Relaxed structures from a DFT study of these cases:
- a single Mo adatom on bare TiC(100)
- a 2-atom Mo cluster on bare TiC(100)
- a 3-atom Mo cluster on bare TiC(100)
- a 4-atom Mo cluster on bare TiC(100)
- a 5-atom Mo cluster on bare TiC(100)
- a 6-atom Mo cluster on bare TiC(100)

They can include metastable forms and reference structures, such as a clean host or a free molecule. Learned potentials proposed many of the starting structures, and made any amorphous part.

A slab (C52Mo3Ti52), relaxed in RPBE with the first 52 atoms held:
107
Lattice="11.0156 0 0 0 11.0156 0 0 0 25" pbc="T T F"
C 0 0 2
Ti 2.118 0.424 2
C 4.237 0.847 2
Ti 6.355 1.271 2
C 8.474 1.695 2
Ti 10.592 2.118 2
C 1.695 2.542 2
Ti 3.813 2.966 2
C 5.932 3.389 2
Ti 8.05 3.813 2
C 10.168 4.237 2
Ti 1.271 4.66 2
C 3.389 5.084 2
Ti 5.508 5.508 2
C 7.626 5.932 2
Ti 9.745 6.355 2
C 0.847 6.779 2
Ti 2.966 7.202 2
C 5.084 7.626 2
Ti 7.202 8.05 2
C 9.321 8.474 2
Ti 0.424 8.897 2
C 2.542 9.321 2
Ti 4.66 9.745 2
C 6.779 10.168 2
Ti 8.897 10.592 2
Ti 0 0 4.16
C 2.118 0.424 4.16
Ti 4.237 0.847 4.16
C 6.355 1.271 4.16
Ti 8.474 1.695 4.16
C 10.592 2.118 4.16
Ti 1.695 2.542 4.16
C 3.813 2.966 4.16
Ti 5.932 3.389 4.16
C 8.05 3.813 4.16
Ti 10.168 4.237 4.16
C 1.271 4.66 4.16
Ti 3.389 5.084 4.16
C 5.508 5.508 4.16
Ti 7.626 5.932 4.16
C 9.745 6.355 4.16
Ti 0.847 6.779 4.16
C 2.966 7.202 4.16
Ti 5.084 7.626 4.16
C 7.202 8.05 4.16
Ti 9.321 8.474 4.16
C 0.424 8.897 4.16
Ti 2.542 9.321 4.16
C 4.66 9.745 4.16
Ti 6.779 10.168 4.16
C 8.897 10.592 4.16
Ti 2.125 0.426 6.315
C 4.237 0.848 6.347
Ti 6.353 1.265 6.32
Ti 10.591 2.105 6.315
Ti 3.801 2.974 6.327
Ti 8.035 3.806 6.315
C 10.168 4.241 6.272
Ti 1.262 4.667 6.291
Ti 5.504 5.511 6.32
Ti 9.748 6.348 6.285
Ti 2.98 7.208 6.312
C 5.085 7.626 6.349
Ti 7.213 8.046 6.331
Ti 0.424 8.903 6.309
C 2.55 9.333 6.34
Ti 4.664 9.747 6.313
Ti 8.892 10.588 6.319
C 0 -0.001 6.359
C 8.467 1.68 6.357
C 1.695 2.553 6.383
C 5.926 3.391 6.366
C 3.378 5.09 6.375
C 7.629 5.931 6.384
C 0.845 6.778 6.355
C 9.326 8.458 6.375
C 6.782 10.165 6.352
Ti 10.113 4.158 8.323
Ti 4.246 0.838 8.444
Ti 5.873 3.373 8.445
Ti 0.929 6.892 8.428
Ti 5.081 7.647 8.445
Ti 2.571 9.35 8.434
Ti 6.765 10.149 8.447
Ti 0.013 10.966 8.44
Ti 8.42 1.613 8.492
Ti 1.754 2.514 8.49
Ti 3.406 5.117 8.492
Ti 7.563 5.975 8.494
Ti 9.327 8.492 8.492
C 2.125 0.44 8.592
C 6.337 1.251 8.585
C 10.6 2.106 8.631
C 3.811 2.97 8.576
C 8.031 3.813 8.641
C 5.497 5.518 8.607
C 2.979 7.23 8.561
C 7.203 8.04 8.577
C 0.446 8.922 8.557
C 4.665 9.745 8.574
C 8.897 10.548 8.601
C 1.232 4.75 8.955
C 9.846 6.348 8.988
Mo 10.785 5.155 10.359
Mo 10.321 2.46 10.594
Mo 8.487 3.686 10.599

A slab (C52Mo3Ti52), relaxed in PBEsol with the first 52 atoms held:
107
Lattice="11.0156 0 0 0 11.0156 0 0 0 25" pbc="T T F"
C 0 0 2
Ti 2.118 0.424 2
C 4.237 0.847 2
Ti 6.355 1.271 2
C 8.474 1.695 2
Ti 10.592 2.118 2
C 1.695 2.542 2
Ti 3.813 2.966 2
C 5.932 3.389 2
Ti 8.05 3.813 2
C 10.168 4.237 2
Ti 1.271 4.66 2
C 3.389 5.084 2
Ti 5.508 5.508 2
C 7.626 5.932 2
Ti 9.745 6.355 2
C 0.847 6.779 2
Ti 2.966 7.202 2
C 5.084 7.626 2
Ti 7.202 8.05 2
C 9.321 8.474 2
Ti 0.424 8.897 2
C 2.542 9.321 2
Ti 4.66 9.745 2
C 6.779 10.168 2
Ti 8.897 10.592 2
Ti 0 0 4.16
C 2.118 0.424 4.16
Ti 4.237 0.847 4.16
C 6.355 1.271 4.16
Ti 8.474 1.695 4.16
C 10.592 2.118 4.16
Ti 1.695 2.542 4.16
C 3.813 2.966 4.16
Ti 5.932 3.389 4.16
C 8.05 3.813 4.16
Ti 10.168 4.237 4.16
C 1.271 4.66 4.16
Ti 3.389 5.084 4.16
C 5.508 5.508 4.16
Ti 7.626 5.932 4.16
C 9.745 6.355 4.16
Ti 0.847 6.779 4.16
C 2.966 7.202 4.16
Ti 5.084 7.626 4.16
C 7.202 8.05 4.16
Ti 9.321 8.474 4.16
C 0.424 8.897 4.16
Ti 2.542 9.321 4.16
C 4.66 9.745 4.16
Ti 6.779 10.168 4.16
C 8.897 10.592 4.16
C 10.167 4.239 6.203
Ti 2.126 0.424 6.27
C 4.237 0.848 6.295
Ti 6.352 1.264 6.274
C 8.465 1.678 6.302
Ti 10.592 2.099 6.266
C 1.697 2.549 6.325
Ti 3.801 2.973 6.279
C 5.924 3.389 6.312
Ti 8.029 3.804 6.267
Ti 1.262 4.667 6.271
C 3.381 5.091 6.32
Ti 5.503 5.512 6.274
C 7.627 5.933 6.326
Ti 9.749 6.348 6.263
C 0.848 6.782 6.297
Ti 2.983 7.21 6.264
C 5.086 7.627 6.296
Ti 7.212 8.047 6.283
C 9.326 8.461 6.321
Ti 0.425 8.905 6.262
C 2.55 9.332 6.29
Ti 4.665 9.747 6.268
C 6.782 10.165 6.3
Ti 8.892 10.589 6.274
C 0 11.013 6.305
Ti 10.111 4.15 8.205
Ti 0.932 6.893 8.328
Ti 2.57 9.348 8.342
Ti 0.013 10.967 8.349
Ti 4.244 0.839 8.351
Ti 8.422 1.618 8.396
Ti 1.75 2.515 8.389
Ti 5.872 3.373 8.353
Ti 3.405 5.117 8.39
Ti 7.566 5.97 8.391
Ti 5.085 7.645 8.352
Ti 9.328 8.494 8.391
Ti 6.766 10.151 8.354
C 2.125 0.438 8.482
C 6.337 1.251 8.479
C 10.6 2.102 8.503
C 3.81 2.971 8.472
C 8.029 3.811 8.509
C 5.497 5.517 8.493
C 2.982 7.229 8.458
C 7.204 8.039 8.473
C 0.446 8.924 8.455
C 4.666 9.746 8.465
C 8.897 10.55 8.49
C 1.216 4.745 8.762
C 9.846 6.332 8.792
Mo 10.77 5.155 10.186
Mo 10.336 2.491 10.429
Mo 8.508 3.709 10.432

A slab (C52Mo4Ti52, net moment 0.1 μB), relaxed in r2SCAN+rVV10 with the first 52 atoms held:
108
Lattice="11.0156 0 0 0 11.0156 0 0 0 25" pbc="T T F"
C 0 0 2
Ti 2.118 0.424 2
C 4.237 0.847 2
Ti 6.355 1.271 2
C 8.474 1.695 2
Ti 10.592 2.118 2
C 1.695 2.542 2
Ti 3.813 2.966 2
C 5.932 3.389 2
Ti 8.05 3.813 2
C 10.168 4.237 2
Ti 1.271 4.66 2
C 3.389 5.084 2
Ti 5.508 5.508 2
C 7.626 5.932 2
Ti 9.745 6.355 2
C 0.847 6.779 2
Ti 2.966 7.202 2
C 5.084 7.626 2
Ti 7.202 8.05 2
C 9.321 8.474 2
Ti 0.424 8.897 2
C 2.542 9.321 2
Ti 4.66 9.745 2
C 6.779 10.168 2
Ti 8.897 10.592 2
Ti 0 0 4.16
C 2.118 0.424 4.16
Ti 4.237 0.847 4.16
C 6.355 1.271 4.16
Ti 8.474 1.695 4.16
C 10.592 2.118 4.16
Ti 1.695 2.542 4.16
C 3.813 2.966 4.16
Ti 5.932 3.389 4.16
C 8.05 3.813 4.16
Ti 10.168 4.237 4.16
C 1.271 4.66 4.16
Ti 3.389 5.084 4.16
C 5.508 5.508 4.16
Ti 7.626 5.932 4.16
C 9.745 6.355 4.16
Ti 0.847 6.779 4.16
C 2.966 7.202 4.16
Ti 5.084 7.626 4.16
C 7.202 8.05 4.16
Ti 9.321 8.474 4.16
C 0.424 8.897 4.16
Ti 2.542 9.321 4.16
C 4.66 9.745 4.16
Ti 6.779 10.168 4.16
C 8.897 10.592 4.16
C 0 0.002 6.316
Ti 2.117 0.423 6.288
C 4.235 0.843 6.321
Ti 6.357 1.269 6.295
C 8.473 1.7 6.336
Ti 10.593 2.117 6.291
C 1.696 2.539 6.316
Ti 3.809 2.958 6.289
C 5.933 3.386 6.346
Ti 8.05 3.815 6.292
C 10.168 4.236 6.328
Ti 1.267 4.658 6.28
C 3.386 5.083 6.324
Ti 5.511 5.508 6.298
C 7.626 5.932 6.299
Ti 9.752 6.359 6.283
C 0.849 6.782 6.316
Ti 2.958 7.206 6.289
C 5.086 7.628 6.343
Ti 7.202 8.049 6.292
C 9.32 8.478 6.329
Ti 0.428 8.902 6.286
C 2.538 9.321 6.318
Ti 4.659 9.745 6.294
C 6.781 10.165 6.338
Ti 8.898 10.592 6.293
Ti 0.009 0.006 8.391
Ti 4.216 0.829 8.394
Ti 8.497 1.668 8.407
Ti 1.693 2.526 8.39
Ti 5.885 3.299 8.424
Ti 10.226 4.232 8.393
Ti 3.308 5.067 8.372
Ti 7.702 5.945 8.367
Ti 0.844 6.789 8.391
Ti 5.01 7.692 8.422
Ti 9.377 8.504 8.392
Ti 2.52 9.333 8.394
Ti 6.78 10.198 8.411
C 2.113 0.422 8.501
C 6.348 1.253 8.508
C 10.603 2.114 8.504
C 3.798 2.945 8.512
C 1.27 4.656 8.495
C 9.779 6.367 8.506
C 2.949 7.215 8.517
C 0.425 8.907 8.498
C 4.647 9.748 8.505
C 8.906 10.612 8.507
C 8.08 3.817 8.636
C 5.442 5.492 8.561
C 7.232 8.06 8.636
Mo 5.587 5.531 10.466
Mo 7.801 4.489 10.605
Mo 7.253 7.319 10.602
Mo 7.617 5.924 12.416

A slab (C52Mo4Ti52, net moment 2 μB), relaxed in r2SCAN+rVV10 with the first 52 atoms held:
108
Lattice="11.0156 0 0 0 11.0156 0 0 0 25" pbc="T T F"
C 0 0 2
Ti 2.118 0.424 2
C 4.237 0.847 2
Ti 6.355 1.271 2
C 8.474 1.695 2
Ti 10.592 2.118 2
C 1.695 2.542 2
Ti 3.813 2.966 2
C 5.932 3.389 2
Ti 8.05 3.813 2
C 10.168 4.237 2
Ti 1.271 4.66 2
C 3.389 5.084 2
Ti 5.508 5.508 2
C 7.626 5.932 2
Ti 9.745 6.355 2
C 0.847 6.779 2
Ti 2.966 7.202 2
C 5.084 7.626 2
Ti 7.202 8.05 2
C 9.321 8.474 2
Ti 0.424 8.897 2
C 2.542 9.321 2
Ti 4.66 9.745 2
C 6.779 10.168 2
Ti 8.897 10.592 2
Ti 0 0 4.16
C 2.118 0.424 4.16
Ti 4.237 0.847 4.16
C 6.355 1.271 4.16
Ti 8.474 1.695 4.16
C 10.592 2.118 4.16
Ti 1.695 2.542 4.16
C 3.813 2.966 4.16
Ti 5.932 3.389 4.16
C 8.05 3.813 4.16
Ti 10.168 4.237 4.16
C 1.271 4.66 4.16
Ti 3.389 5.084 4.16
C 5.508 5.508 4.16
Ti 7.626 5.932 4.16
C 9.745 6.355 4.16
Ti 0.847 6.779 4.16
C 2.966 7.202 4.16
Ti 5.084 7.626 4.16
C 7.202 8.05 4.16
Ti 9.321 8.474 4.16
C 0.424 8.897 4.16
Ti 2.542 9.321 4.16
C 4.66 9.745 4.16
Ti 6.779 10.168 4.16
C 8.897 10.592 4.16
C 0.001 0.002 6.337
Ti 2.121 0.42 6.292
C 4.239 0.845 6.319
Ti 6.351 1.263 6.286
C 8.475 1.683 6.334
Ti 10.592 2.118 6.306
C 1.7 2.535 6.333
Ti 3.81 2.957 6.28
C 5.929 3.386 6.323
Ti 8.051 3.812 6.304
C 10.168 4.237 6.285
Ti 1.27 4.661 6.304
C 3.392 5.088 6.323
Ti 5.511 5.516 6.28
C 7.621 5.939 6.333
Ti 9.745 6.356 6.306
C 0.846 6.79 6.334
Ti 2.97 7.211 6.286
C 5.082 7.628 6.319
Ti 7.2 8.053 6.292
C 9.32 8.471 6.337
Ti 0.426 8.896 6.29
C 2.544 9.323 6.319
Ti 4.66 9.745 6.287
C 6.777 10.166 6.319
Ti 8.895 10.594 6.29
Ti 10.168 4.237 8.339
Ti 4.246 0.831 8.392
Ti 8.434 1.625 8.418
Ti 1.754 2.492 8.416
Ti 5.88 3.373 8.369
Ti 3.441 5.101 8.369
Ti 7.567 5.981 8.416
Ti 0.887 6.849 8.418
Ti 5.075 7.643 8.392
Ti 9.306 8.514 8.403
Ti 2.56 9.332 8.393
Ti 6.761 10.157 8.393
Ti 0.015 10.975 8.403
C 2.129 0.418 8.507
C 6.35 1.256 8.514
C 3.823 2.958 8.511
C 8.013 3.805 8.51
C 1.308 4.668 8.51
C 5.498 5.515 8.511
C 2.971 7.218 8.514
C 7.192 8.055 8.507
C 0.428 8.912 8.507
C 4.66 9.745 8.504
C 8.892 10.577 8.508
C 10.595 2.102 8.635
C 9.741 6.372 8.635
Mo 8.305 3.858 10.467
Mo 1.016 4.615 10.467
Mo 10.454 2.817 10.568
Mo 9.882 5.656 10.568

A slab (C52Mo4Ti52, net moment 0.3 μB), relaxed in r2SCAN+rVV10 with the first 52 atoms held:
108
Lattice="11.0156 0 0 0 11.0156 0 0 0 25" pbc="T T F"
C 0 0 2
Ti 2.118 0.424 2
C 4.237 0.847 2
Ti 6.355 1.271 2
C 8.474 1.695 2
Ti 10.592 2.118 2
C 1.695 2.542 2
Ti 3.813 2.966 2
C 5.932 3.389 2
Ti 8.05 3.813 2
C 10.168 4.237 2
Ti 1.271 4.66 2
C 3.389 5.084 2
Ti 5.508 5.508 2
C 7.626 5.932 2
Ti 9.745 6.355 2
C 0.847 6.779 2
Ti 2.966 7.202 2
C 5.084 7.626 2
Ti 7.202 8.05 2
C 9.321 8.474 2
Ti 0.424 8.897 2
C 2.542 9.321 2
Ti 4.66 9.745 2
C 6.779 10.168 2
Ti 8.897 10.592 2
Ti 0 0 4.16
C 2.118 0.424 4.16
Ti 4.237 0.847 4.16
C 6.355 1.271 4.16
Ti 8.474 1.695 4.16
C 10.592 2.118 4.16
Ti 1.695 2.542 4.16
C 3.813 2.966 4.16
Ti 5.932 3.389 4.16
C 8.05 3.813 4.16
Ti 10.168 4.237 4.16
C 1.271 4.66 4.16
Ti 3.389 5.084 4.16
C 5.508 5.508 4.16
Ti 7.626 5.932 4.16
C 9.745 6.355 4.16
Ti 0.847 6.779 4.16
C 2.966 7.202 4.16
Ti 5.084 7.626 4.16
C 7.202 8.05 4.16
Ti 9.321 8.474 4.16
C 0.424 8.897 4.16
Ti 2.542 9.321 4.16
C 4.66 9.745 4.16
Ti 6.779 10.168 4.16
C 8.897 10.592 4.16
C 11.011 0.004 6.333
Ti 2.112 0.427 6.298
C 4.237 0.848 6.341
Ti 6.355 1.27 6.3
C 8.476 1.7 6.311
Ti 10.605 2.124 6.285
C 1.696 2.542 6.319
Ti 3.817 2.964 6.299
C 5.935 3.384 6.333
Ti 8.053 3.819 6.281
C 10.174 4.244 6.312
Ti 1.273 4.662 6.29
C 3.39 5.079 6.323
Ti 5.504 5.498 6.292
C 7.627 5.932 6.328
Ti 9.751 6.356 6.291
C 0.847 6.779 6.32
Ti 2.961 7.196 6.291
C 5.075 7.612 6.324
Ti 7.198 8.043 6.295
C 9.324 8.479 6.34
Ti 0.415 8.902 6.295
C 2.538 9.322 6.333
Ti 4.653 9.738 6.295
C 6.776 10.165 6.275
Ti 8.897 10.595 6.3
Ti 8.519 1.759 8.347
Ti 6.77 10.154 8.315
Ti 11.014 0.024 8.42
Ti 4.212 0.882 8.416
Ti 1.692 2.551 8.394
Ti 5.944 3.389 8.419
Ti 10.187 4.248 8.387
Ti 3.377 5.061 8.399
Ti 7.644 5.887 8.388
Ti 0.847 6.771 8.395
Ti 5.032 7.547 8.411
Ti 9.361 8.469 8.413
Ti 2.486 9.312 8.392
C 2.106 0.429 8.515
C 10.603 2.141 8.492
C 3.81 2.96 8.503
C 8.066 3.834 8.489
C 1.272 4.659 8.502
C 5.502 5.484 8.516
C 9.753 6.358 8.512
C 2.95 7.187 8.511
C 0.423 8.898 8.503
C 6.39 1.277 8.604
C 7.207 8.025 8.557
C 4.631 9.734 8.561
C 8.888 10.629 8.603
Mo 7.488 0.204 10.484
Mo 6.943 8.411 10.54
Mo 5.087 9.65 10.541
Mo 6.872 10.288 12.314

A slab (C52Mo4Ti52), relaxed in r2SCAN+rVV10 with the first 52 atoms held:
108
Lattice="11.0156 0 0 0 11.0156 0 0 0 25" pbc="T T F"
C 0 0 2
Ti 2.118 0.424 2
C 4.237 0.847 2
Ti 6.355 1.271 2
C 8.474 1.695 2
Ti 10.592 2.118 2
C 1.695 2.542 2
Ti 3.813 2.966 2
C 5.932 3.389 2
Ti 8.05 3.813 2
C 10.168 4.237 2
Ti 1.271 4.66 2
C 3.389 5.084 2
Ti 5.508 5.508 2
C 7.626 5.932 2
Ti 9.745 6.355 2
C 0.847 6.779 2
Ti 2.966 7.202 2
C 5.084 7.626 2
Ti 7.202 8.05 2
C 9.321 8.474 2
Ti 0.424 8.897 2
C 2.542 9.321 2
Ti 4.66 9.745 2
C 6.779 10.168 2
Ti 8.897 10.592 2
Ti 0 0 4.16
C 2.118 0.424 4.16
Ti 4.237 0.847 4.16
C 6.355 1.271 4.16
Ti 8.474 1.695 4.16
C 10.592 2.118 4.16
Ti 1.695 2.542 4.16
C 3.813 2.966 4.16
Ti 5.932 3.389 4.16
C 8.05 3.813 4.16
Ti 10.168 4.237 4.16
C 1.271 4.66 4.16
Ti 3.389 5.084 4.16
C 5.508 5.508 4.16
Ti 7.626 5.932 4.16
C 9.745 6.355 4.16
Ti 0.847 6.779 4.16
C 2.966 7.202 4.16
Ti 5.084 7.626 4.16
C 7.202 8.05 4.16
Ti 9.321 8.474 4.16
C 0.424 8.897 4.16
Ti 2.542 9.321 4.16
C 4.66 9.745 4.16
Ti 6.779 10.168 4.16
C 8.897 10.592 4.16
C 0 0.002 6.316
Ti 2.116 0.423 6.288
C 4.235 0.843 6.322
Ti 6.357 1.269 6.295
C 8.474 1.699 6.336
Ti 10.593 2.116 6.292
C 1.696 2.539 6.317
Ti 3.809 2.958 6.289
C 5.933 3.386 6.346
Ti 8.05 3.814 6.292
C 10.168 4.236 6.328
Ti 1.267 4.658 6.28
C 3.386 5.083 6.324
Ti 5.511 5.508 6.297
C 7.626 5.932 6.299
Ti 9.753 6.359 6.283
C 0.849 6.782 6.316
Ti 2.958 7.207 6.29
C 5.086 7.629 6.344
Ti 7.202 8.049 6.292
C 9.32 8.478 6.329
Ti 0.429 8.902 6.286
C 2.538 9.322 6.318
Ti 4.658 9.746 6.294
C 6.781 10.166 6.338
Ti 8.898 10.592 6.293
Ti 0.01 0.007 8.39
Ti 4.216 0.828 8.395
Ti 8.497 1.668 8.408
Ti 1.693 2.526 8.39
Ti 5.885 3.299 8.425
Ti 10.226 4.232 8.393
Ti 3.308 5.067 8.372
Ti 7.702 5.945 8.369
Ti 0.845 6.789 8.392
Ti 5.01 7.691 8.424
Ti 9.377 8.504 8.393
Ti 2.52 9.333 8.394
Ti 6.78 10.198 8.411
C 2.113 0.422 8.501
C 6.348 1.253 8.508
C 10.603 2.115 8.504
C 3.799 2.945 8.512
C 1.27 4.656 8.493
C 9.779 6.367 8.507
C 2.948 7.214 8.517
C 0.425 8.907 8.496
C 4.647 9.747 8.503
C 8.906 10.612 8.506
C 8.08 3.816 8.633
C 5.442 5.491 8.558
C 7.231 8.06 8.635
Mo 5.585 5.528 10.465
Mo 7.801 4.489 10.605
Mo 7.25 7.318 10.603
Mo 7.617 5.925 12.416

A slab (C52Mo4Ti52, net moment 1.2 μB), relaxed in RPBE with the first 52 atoms held:
108
Lattice="11.0156 0 0 0 11.0156 0 0 0 25" pbc="T T F"
C 0 0 2
Ti 2.118 0.424 2
C 4.237 0.847 2
Ti 6.355 1.271 2
C 8.474 1.695 2
Ti 10.592 2.118 2
C 1.695 2.542 2
Ti 3.813 2.966 2
C 5.932 3.389 2
Ti 8.05 3.813 2
C 10.168 4.237 2
Ti 1.271 4.66 2
C 3.389 5.084 2
Ti 5.508 5.508 2
C 7.626 5.932 2
Ti 9.745 6.355 2
C 0.847 6.779 2
Ti 2.966 7.202 2
C 5.084 7.626 2
Ti 7.202 8.05 2
C 9.321 8.474 2
Ti 0.424 8.897 2
C 2.542 9.321 2
Ti 4.66 9.745 2
C 6.779 10.168 2
Ti 8.897 10.592 2
Ti 0 0 4.16
C 2.118 0.424 4.16
Ti 4.237 0.847 4.16
C 6.355 1.271 4.16
Ti 8.474 1.695 4.16
C 10.592 2.118 4.16
Ti 1.695 2.542 4.16
C 3.813 2.966 4.16
Ti 5.932 3.389 4.16
C 8.05 3.813 4.16
Ti 10.168 4.237 4.16
C 1.271 4.66 4.16
Ti 3.389 5.084 4.16
C 5.508 5.508 4.16
Ti 7.626 5.932 4.16
C 9.745 6.355 4.16
Ti 0.847 6.779 4.16
C 2.966 7.202 4.16
Ti 5.084 7.626 4.16
C 7.202 8.05 4.16
Ti 9.321 8.474 4.16
C 0.424 8.897 4.16
Ti 2.542 9.321 4.16
C 4.66 9.745 4.16
Ti 6.779 10.168 4.16
C 8.897 10.592 4.16
Ti 2.12 0.42 6.318
C 4.239 0.846 6.344
Ti 6.351 1.264 6.312
Ti 10.592 2.119 6.331
Ti 3.811 2.958 6.307
C 5.93 3.386 6.35
Ti 8.052 3.812 6.333
C 10.168 4.237 6.32
Ti 1.269 4.661 6.333
C 3.391 5.087 6.35
Ti 5.51 5.515 6.307
Ti 9.745 6.355 6.331
Ti 2.97 7.209 6.312
C 5.082 7.628 6.344
Ti 7.201 8.053 6.318
Ti 0.425 8.896 6.317
C 2.543 9.323 6.346
Ti 4.66 9.745 6.314
C 6.777 10.166 6.346
Ti 8.896 10.594 6.317
C 0 0.003 6.365
C 8.476 1.685 6.364
C 1.698 2.536 6.364
C 7.623 5.938 6.363
C 0.845 6.789 6.364
C 9.321 8.471 6.365
Ti 4.245 0.83 8.442
Ti 5.881 3.373 8.421
Ti 10.168 4.237 8.41
Ti 3.44 5.101 8.421
Ti 5.075 7.643 8.442
Ti 2.56 9.331 8.443
Ti 6.761 10.158 8.443
Ti 8.432 1.623 8.474
Ti 1.755 2.491 8.471
Ti 7.565 5.982 8.471
Ti 0.889 6.85 8.474
Ti 9.306 8.515 8.455
Ti 0.015 10.975 8.455
C 2.13 0.416 8.576
C 6.348 1.255 8.584
C 3.823 2.957 8.581
C 8.016 3.806 8.583
C 1.305 4.668 8.583
C 5.498 5.516 8.581
C 2.973 7.218 8.584
C 7.191 8.057 8.576
C 0.429 8.915 8.577
C 4.66 9.745 8.572
C 8.892 10.575 8.577
C 10.595 2.102 8.735
C 9.742 6.372 8.734
Mo 8.294 3.855 10.552
Mo 1.026 4.619 10.552
Mo 10.458 2.797 10.672
Mo 9.878 5.677 10.672

A slab (C52Mo4Ti52, net moment 1.1 μB), relaxed in PBEsol with the first 52 atoms held:
108
Lattice="11.0156 0 0 0 11.0156 0 0 0 25" pbc="T T F"
C 0 0 2
Ti 2.118 0.424 2
C 4.237 0.847 2
Ti 6.355 1.271 2
C 8.474 1.695 2
Ti 10.592 2.118 2
C 1.695 2.542 2
Ti 3.813 2.966 2
C 5.932 3.389 2
Ti 8.05 3.813 2
C 10.168 4.237 2
Ti 1.271 4.66 2
C 3.389 5.084 2
Ti 5.508 5.508 2
C 7.626 5.932 2
Ti 9.745 6.355 2
C 0.847 6.779 2
Ti 2.966 7.202 2
C 5.084 7.626 2
Ti 7.202 8.05 2
C 9.321 8.474 2
Ti 0.424 8.897 2
C 2.542 9.321 2
Ti 4.66 9.745 2
C 6.779 10.168 2
Ti 8.897 10.592 2
Ti 0 0 4.16
C 2.118 0.424 4.16
Ti 4.237 0.847 4.16
C 6.355 1.271 4.16
Ti 8.474 1.695 4.16
C 10.592 2.118 4.16
Ti 1.695 2.542 4.16
C 3.813 2.966 4.16
Ti 5.932 3.389 4.16
C 8.05 3.813 4.16
Ti 10.168 4.237 4.16
C 1.271 4.66 4.16
Ti 3.389 5.084 4.16
C 5.508 5.508 4.16
Ti 7.626 5.932 4.16
C 9.745 6.355 4.16
Ti 0.847 6.779 4.16
C 2.966 7.202 4.16
Ti 5.084 7.626 4.16
C 7.202 8.05 4.16
Ti 9.321 8.474 4.16
C 0.424 8.897 4.16
Ti 2.542 9.321 4.16
C 4.66 9.745 4.16
Ti 6.779 10.168 4.16
C 8.897 10.592 4.16
C 0.001 0.002 6.311
Ti 2.12 0.419 6.271
C 4.239 0.845 6.292
Ti 6.35 1.264 6.267
C 8.475 1.683 6.309
Ti 10.592 2.118 6.287
C 1.7 2.534 6.309
Ti 3.812 2.958 6.262
C 5.929 3.386 6.297
Ti 8.049 3.812 6.279
C 10.168 4.237 6.255
Ti 1.272 4.662 6.279
C 3.392 5.087 6.297
Ti 5.51 5.515 6.262
C 7.621 5.939 6.309
Ti 9.745 6.356 6.287
C 0.846 6.791 6.309
Ti 2.97 7.21 6.267
C 5.082 7.628 6.292
Ti 7.2 8.054 6.271
C 9.32 8.472 6.311
Ti 0.426 8.896 6.27
C 2.544 9.323 6.293
Ti 4.66 9.745 6.268
C 6.777 10.166 6.293
Ti 8.895 10.593 6.27
Ti 4.245 0.831 8.348
Ti 5.882 3.374 8.332
Ti 10.168 4.237 8.298
Ti 3.439 5.1 8.332
Ti 5.076 7.643 8.348
Ti 2.56 9.331 8.349
Ti 6.761 10.158 8.349
Ti 8.431 1.623 8.377
Ti 1.757 2.491 8.375
Ti 7.564 5.982 8.375
Ti 0.89 6.85 8.377
Ti 9.307 8.515 8.362
Ti 0.014 10.974 8.362
C 2.131 0.417 8.469
C 6.349 1.255 8.475
C 3.824 2.957 8.473
C 8.018 3.806 8.461
C 1.303 4.667 8.461
C 5.497 5.516 8.473
C 2.972 7.218 8.475
C 7.19 8.057 8.469
C 0.429 8.914 8.47
C 4.66 9.745 8.464
C 8.892 10.575 8.47
C 10.594 2.106 8.6
C 9.742 6.368 8.6
Mo 8.309 3.858 10.396
Mo 1.012 4.616 10.396
Mo 10.456 2.807 10.506
Mo 9.88 5.666 10.506
